Relaxed structures from a DFT study of MeNHNH2 adsorbed on α-cristobalite SiO2(101) with 4.9 single silanols per nm²

They can include metastable forms and reference structures, such as a clean host or a free molecule. Learned potentials proposed many of the starting structures, and made any amorphous part.

A slab (CH22N2O64Si32), relaxed in r2SCAN+rVV10 with the first 40 atoms held:
121
Lattice="12.8567 0 0 -2.0524 12.6918 0 0 0 29" pbc="T T F"
H 7.08 2.814 5
H 3.353 5.987 5
H -0.375 9.16 5
H 8.755 12.333 5
H 1.73 0.184 5.474
H 10.859 3.357 5.474
H 7.132 6.53 5.474
H 3.405 9.703 5.474
O 5.86 1.102 6.332
O 2.133 4.275 6.332
O 11.262 7.448 6.332
O 7.535 10.621 6.332
Si 6.589 2.542 6.355
Si 2.862 5.715 6.355
Si -0.866 8.888 6.355
Si 8.264 12.061 6.355
Si 2.254 0.294 6.843
O 9.267 0.518 6.773
Si 11.383 3.467 6.843
O 5.539 3.691 6.773
Si 7.656 6.64 6.843
O 1.812 6.864 6.773
Si 3.929 9.813 6.843
O 10.941 10.037 6.773
O 0 2.816 6.898
O 9.129 5.989 6.898
O 5.402 9.162 6.898
O 1.675 12.335 6.898
Si 5.232 0.017 7.345
O 2.383 1.84 7.29
Si 1.505 3.19 7.345
O 11.512 5.013 7.29
Si 10.634 6.363 7.345
O 7.785 8.186 7.29
Si 6.907 9.536 7.345
O 4.058 11.358 7.29
O 7.806 2.577 7.414
O 4.078 5.75 7.414
O 0.351 8.923 7.414
O 9.48 12.096 7.414
Si 1.644 8.063 7.849
Si 9.106 1.72 7.856
O 10.408 2.674 7.864
Si 5.377 4.893 7.857
O 6.681 5.847 7.862
O 2.953 9.013 7.866
Si 10.784 11.239 7.85
O -0.775 12.198 7.864
O 5.255 0.679 8.809
O 1.536 3.834 8.822
O 10.686 7.005 8.818
O 6.896 10.132 8.855
O 1.377 7.483 9.329
O 8.928 1.159 9.364
O 5.192 4.333 9.362
O 10.621 10.666 9.353
O 0.077 2.167 10.226
O 9.208 5.34 10.211
Si 10.009 6.747 10.248
O 1.819 11.655 10.227
Si 4.6 0.409 10.252
Si 0.865 3.583 10.26
Si 6.279 9.919 10.336
O 5.494 8.512 10.399
O 3.544 1.585 10.591
O -0.159 4.781 10.599
O 8.996 7.964 10.562
O 5.307 11.151 10.715
Si 1.926 7.653 10.841
Si 9.405 1.378 10.899
Si 5.655 4.529 10.905
O 3.384 6.985 10.933
Si -1.734 10.886 10.879
O 7.139 3.93 11.133
O -0.263 10.29 11.136
O 10.876 0.762 11.154
O 2.085 9.213 11.231
O 9.524 2.946 11.275
O 5.754 6.078 11.338
O -1.649 12.451 11.259
O 5.773 0.48 11.353
Si 12.427 1.134 11.373
O 2.02 3.59 11.392
Si 8.681 4.319 11.362
O 11.153 6.765 11.389
Si 4.857 7.428 11.439
O 7.493 9.926 11.429
Si 1.301 10.614 11.367
Si 3.337 2.714 11.738
Si -0.382 5.903 11.748
Si 8.838 9.065 11.732
O 4.618 3.693 11.829
O 0.891 6.891 11.833
O 10.075 10.096 11.826
Si 5.019 12.321 11.81
O 8.366 0.608 11.87
O -0.192 1.818 12.837
O 8.903 5.047 12.811
O 1.561 11.289 12.827
O 4.722 8.002 12.92
H 9.812 5.025 13.142
H 8.653 7.356 13.148
H 2.479 11.272 13.141
H 0.724 1.793 13.151
O 2.979 1.989 13.155
O -0.74 5.176 13.162
O 8.671 8.322 13.172
H 3.375 1.126 13.319
H -0.385 4.291 13.303
O 4.611 11.732 13.254
H 7.024 10.212 13.405
H 5.405 8.305 13.576
H 5.303 11.216 13.769
N 6.648 10.363 14.337
H 7.883 12.012 14.633
N 6.339 9.055 14.824
H 7.202 8.561 15.054
C 7.645 11.074 15.137
H 8.564 10.49 15.26
H 5.789 9.16 15.67
H 7.228 11.303 16.118

A slab (CH22N2O64Si32), relaxed in r2SCAN+rVV10 with the first 40 atoms held:
121
Lattice="12.8567 0 0 -2.0524 12.6918 0 0 0 29" pbc="T T F"
H 7.08 2.814 5
H 3.353 5.987 5
H -0.375 9.16 5
H 8.755 12.333 5
H 1.73 0.184 5.474
H 10.859 3.357 5.474
H 7.132 6.53 5.474
H 3.405 9.703 5.474
O 5.86 1.102 6.332
O 2.133 4.275 6.332
O 11.262 7.448 6.332
O 7.535 10.621 6.332
Si 6.589 2.542 6.355
Si 2.862 5.715 6.355
Si -0.866 8.888 6.355
Si 8.264 12.061 6.355
Si 2.254 0.294 6.843
O 9.267 0.518 6.773
Si 11.383 3.467 6.843
O 5.539 3.691 6.773
Si 7.656 6.64 6.843
O 1.812 6.864 6.773
Si 3.929 9.813 6.843
O 10.941 10.037 6.773
O 0 2.816 6.898
O 9.129 5.989 6.898
O 5.402 9.162 6.898
O 1.675 12.335 6.898
Si 5.232 0.017 7.345
O 2.383 1.84 7.29
Si 1.505 3.19 7.345
O 11.512 5.013 7.29
Si 10.634 6.363 7.345
O 7.785 8.186 7.29
Si 6.907 9.536 7.345
O 4.058 11.358 7.29
O 7.806 2.577 7.414
O 4.078 5.75 7.414
O 0.351 8.923 7.414
O 9.48 12.096 7.414
Si 1.643 8.063 7.848
Si 9.107 1.721 7.853
O 10.408 2.675 7.863
Si 5.377 4.892 7.856
O 6.68 5.847 7.863
O 2.953 9.012 7.867
Si 10.784 11.239 7.851
O -0.774 12.197 7.863
O 5.266 0.662 8.82
O 1.542 3.839 8.819
O 10.669 7.012 8.819
O 6.899 10.131 8.851
O 1.367 7.481 9.325
O 8.933 1.158 9.359
O 5.193 4.321 9.357
O 10.62 10.669 9.355
O 0.095 2.157 10.213
O 9.204 5.352 10.223
O 1.822 11.642 10.233
Si 4.614 0.391 10.265
Si 0.874 3.576 10.256
Si 10.006 6.758 10.259
Si 6.285 9.933 10.333
O 5.503 8.524 10.42
O 3.563 1.572 10.603
O -0.158 4.767 10.599
O 8.995 7.969 10.604
O 5.302 11.167 10.675
Si 1.93 7.639 10.833
Si 9.418 1.383 10.889
Si 5.664 4.519 10.896
O 3.391 6.973 10.899
Si -1.732 10.885 10.881
O 10.888 0.764 11.141
O 7.146 3.917 11.126
O -0.263 10.277 11.132
O 2.087 9.196 11.235
O 9.541 2.952 11.26
O 5.766 6.072 11.314
O -1.635 12.45 11.263
O 5.768 0.441 11.392
Si 12.438 1.133 11.364
O 2.032 3.582 11.386
Si 8.685 4.316 11.362
O 11.166 6.764 11.386
Si 4.859 7.414 11.422
O 7.496 9.972 11.416
Si 1.299 10.597 11.366
Si 3.348 2.709 11.738
Si -0.377 5.892 11.745
Si 8.819 9.1 11.744
O 4.627 3.692 11.829
O 0.906 6.871 11.831
O 10.079 10.104 11.836
Si 5.049 12.309 11.805
O 8.372 0.624 11.856
O -0.184 1.831 12.823
O 8.894 5.025 12.821
O 1.554 11.262 12.834
O 4.694 7.934 12.922
H 0.731 1.806 13.14
H 9.806 5.025 13.146
H 2.471 11.239 13.145
O 2.989 1.994 13.161
O -0.733 5.164 13.16
H 8.561 7.438 13.212
O 8.615 8.402 13.205
H 3.375 1.125 13.319
H -0.407 4.265 13.279
O 4.719 11.68 13.252
H 5.342 8.327 13.56
H 5.459 11.237 13.76
H 7.407 10.062 14.107
N 6.607 10.334 14.672
N 5.928 9.12 15.001
H 5.009 9.386 15.339
H 6.973 10.781 15.514
H 7.576 7.993 15.593
C 6.62 8.313 16.002
H 6.016 7.431 16.215
H 6.797 8.864 16.935

A slab (CH22N2O64Si32), relaxed in r2SCAN+rVV10 with the first 40 atoms held:
121
Lattice="12.8567 0 0 -2.0524 12.6918 0 0 0 29" pbc="T T F"
H 7.08 2.814 5
H 3.353 5.987 5
H -0.375 9.16 5
H 8.755 12.333 5
H 1.73 0.184 5.474
H 10.859 3.357 5.474
H 7.132 6.53 5.474
H 3.405 9.703 5.474
O 5.86 1.102 6.332
O 2.133 4.275 6.332
O 11.262 7.448 6.332
O 7.535 10.621 6.332
Si 6.589 2.542 6.355
Si 2.862 5.715 6.355
Si -0.866 8.888 6.355
Si 8.264 12.061 6.355
Si 2.254 0.294 6.843
O 9.267 0.518 6.773
Si 11.383 3.467 6.843
O 5.539 3.691 6.773
Si 7.656 6.64 6.843
O 1.812 6.864 6.773
Si 3.929 9.813 6.843
O 10.941 10.037 6.773
O 0 2.816 6.898
O 9.129 5.989 6.898
O 5.402 9.162 6.898
O 1.675 12.335 6.898
Si 5.232 0.017 7.345
O 2.383 1.84 7.29
Si 1.505 3.19 7.345
O 11.512 5.013 7.29
Si 10.634 6.363 7.345
O 7.785 8.186 7.29
Si 6.907 9.536 7.345
O 4.058 11.358 7.29
O 7.806 2.577 7.414
O 4.078 5.75 7.414
O 0.351 8.923 7.414
O 9.48 12.096 7.414
Si 9.108 1.72 7.851
O 10.407 2.678 7.862
Si 5.378 4.891 7.851
O 6.678 5.848 7.863
Si 1.65 8.064 7.851
O 2.953 9.018 7.864
Si 10.782 11.238 7.852
O -0.776 12.196 7.863
O 5.247 0.661 8.821
O 1.518 3.835 8.823
O 10.649 7.016 8.82
O 6.901 10.169 8.831
O 5.191 4.297 9.341
O 1.444 7.48 9.343
O 8.946 1.149 9.353
O 10.608 10.661 9.353
O 9.152 5.391 10.232
O 1.715 11.718 10.25
Si 4.565 0.437 10.262
O 0.029 2.208 10.252
Si 0.834 3.615 10.261
Si 9.961 6.792 10.255
O 5.435 8.576 10.32
Si 6.225 9.989 10.286
O 3.551 1.659 10.572
O -0.173 4.835 10.584
O 8.957 8.015 10.583
O 5.243 11.226 10.602
Si 9.387 1.399 10.892
Si 5.651 4.54 10.876
Si 1.919 7.705 10.876
Si 11.072 10.898 10.887
O 3.379 7.073 11.12
O 10.848 0.78 11.21
O 9.517 2.974 11.226
O 7.121 3.934 11.153
O 5.771 6.114 11.198
O 2.05 9.275 11.219
O -0.322 10.293 11.181
O -1.683 12.469 11.236
O 5.709 0.466 11.399
Si 12.405 1.156 11.392
O 1.989 3.627 11.395
Si 8.664 4.336 11.37
O 11.114 6.804 11.391
Si 4.917 7.472 11.395
O 7.413 10.013 11.396
Si 1.237 10.658 11.387
Si 3.322 2.771 11.729
Si -0.413 5.949 11.738
Si 8.73 9.137 11.725
O 8.318 0.646 11.833
O 4.588 3.772 11.825
O 0.852 6.949 11.833
O 10 10.132 11.833
Si 4.995 12.326 11.783
O 8.903 5.019 12.832
O -0.177 1.808 12.861
O 5.08 8.034 12.906
O 1.508 11.305 12.855
H 0.749 1.804 13.146
O 2.968 2.04 13.143
H 9.809 4.967 13.168
O -0.768 5.221 13.152
H 5.981 8.201 13.205
O 8.399 8.422 13.158
H 2.419 11.248 13.181
O 4.701 11.641 13.202
H 3.422 1.215 13.347
H -0.345 4.379 13.345
H 8.729 7.527 13.296
H 7.829 12.04 13.332
H 5.48 11.287 13.746
N 7.813 11.93 14.34
H 7.274 9.975 14.502
H 9.516 10.638 14.535
H 9.83 12.39 14.472
N 6.857 10.901 14.624
C 9.145 11.626 14.841
H 6.607 10.991 15.603
H 9.139 11.673 15.932
